Relaxed structures: In0.125Ga0.875As/In0.5Ga0.5As on In0.125Ga0.875As(001)

Each layer is strained to the substrate's lattice, and an alloy is one quasirandom cell.

Bulk In0.5Ga0.5As, strained in its (001) plane (16 As, 8 Ga and 8 In atoms), relaxed in r2SCAN+rVV10:
32
Lattice="8.0681 0 0 0 8.0681 0 0 0 12.0549" pbc="T T T"
Ga 4.065 4.065 0.698
Ga 8.029 4.074 0.688
Ga 4.075 8.03 0.706
In 8.033 8.035 0.702
As 2.012 4.037 2.027
As 2.126 0.004 2.141
As 6.047 4.134 2.146
As 5.945 7.963 2.262
In 2.062 2.06 3.713
In 6.013 2.051 3.72
In 2.053 6.015 3.707
Ga 6.009 6.009 3.711
As 7.961 6.049 5.149
As 0.006 2.01 5.274
As 4.137 5.948 5.274
As 4.036 2.124 5.399
Ga 4.076 4.076 6.838
In 8.034 4.071 6.828
In 4.07 8.033 6.841
In 8.025 8.024 6.835
As 2.121 4.139 8.286
As 5.952 4.038 8.402
As 2.012 7.96 8.406
As 6.048 0.006 8.522
In 2.05 2.052 9.846
Ga 2.055 6.011 9.84
Ga 6.021 6.02 9.85
Ga 6.012 2.057 9.862
As 0.004 5.95 11.192
As 7.964 2.122 11.302
As 4.039 6.046 11.301
As 4.135 2.014 11.411

A superlattice of the two layers (48 As, 32 Ga and 16 In atoms), relaxed in r2SCAN:
96
Lattice="8.0681 0 0 0 8.0681 0 0 0 35.204" pbc="T T T"
Ga 0.004 4.086 0.677
Ga 4.029 4.072 0.723
In 0.013 8.032 0.66
Ga 4.028 8.024 0.698
As 2.007 4.063 2.137
As 6.062 4.139 2.077
As 5.969 7.968 2.143
As 2.101 8.052 2.205
Ga 2.03 2.036 3.567
In 6.045 2.036 3.582
Ga 2.028 6.043 3.602
Ga 6.041 6.039 3.601
As 4.034 6.039 5.018
As 0.001 6.053 5.002
As 0.098 2.017 5.063
As 3.941 2.027 5.078
Ga 0.019 4.047 6.434
Ga 4.019 4.045 6.433
Ga 0.019 8.057 6.435
Ga 4.019 8.056 6.436
As 6.055 0.002 7.829
As 2.032 4.046 7.837
As 6.04 4.032 7.811
As 2.018 8.057 7.854
Ga 2.032 2.028 9.233
Ga 6.04 2.028 9.232
Ga 2.031 6.041 9.23
Ga 6.038 6.04 9.228
As 0.004 2.101 10.6
As 0.014 5.969 10.581
As 4.019 6.061 10.647
As 4.034 2.004 10.666
Ga 4.022 4.043 12.039
Ga 0.027 4.047 12.069
In 0.027 8.058 12.101
Ga 4.014 8.054 12.09
As 6.041 4.114 13.405
As 2.046 4.024 13.504
As 5.955 7.973 13.537
As 2.118 0.014 13.636
Ga 6.013 6.002 14.945
Ga 2.067 2.058 15.008
In 6.024 2.051 14.965
Ga 2.053 6.015 14.954
As 8.063 5.974 16.293
As 0.085 2.102 16.424
As 4.036 6.018 16.407
As 3.972 2.027 16.538
Ga 0.002 4.08 17.832
Ga 4.029 4.064 17.882
Ga 4.031 8.019 17.853
In 8.064 8.031 17.889
As 2.004 4.071 19.23
As 6.058 4.11 19.265
As 2.132 8.047 19.344
As 5.931 7.976 19.382
Ga 6.006 6.004 20.819
In 6.015 2.048 20.865
In 2.062 2.064 20.87
In 2.049 6.018 20.925
As 7.93 6.047 22.302
As 0.003 2.007 22.421
As 4.163 5.944 22.427
As 4.041 2.128 22.547
Ga 4.083 4.075 23.989
In 8.026 4.067 23.973
In 4.073 8.034 23.981
In 8.014 8.022 23.98
As 2.12 4.139 25.425
As 2.009 7.957 25.539
As 5.952 4.037 25.551
As 6.045 0.008 25.665
In 2.046 2.048 26.98
Ga 6.01 2.055 26.999
Ga 2.054 6.011 26.976
Ga 6.02 6.023 26.987
As 0.001 5.947 28.326
As 7.957 2.129 28.434
As 4.039 6.053 28.434
As 4.135 2.005 28.541
Ga 4.065 4.062 29.864
Ga 8.016 4.075 29.881
Ga 4.081 8.03 29.908
In 8.026 8.038 29.874
As 2.022 4.025 31.185
As 2.109 0.021 31.31
As 6.021 4.14 31.337
As 5.964 7.957 31.46
In 2.049 6.013 32.834
In 2.064 2.068 32.89
In 6.009 2.054 32.902
Ga 5.998 6.005 32.923
As 7.998 5.954 34.318
As 0.007 2.127 34.453
As 4.08 6.03 34.454
As 4.032 2.027 34.588
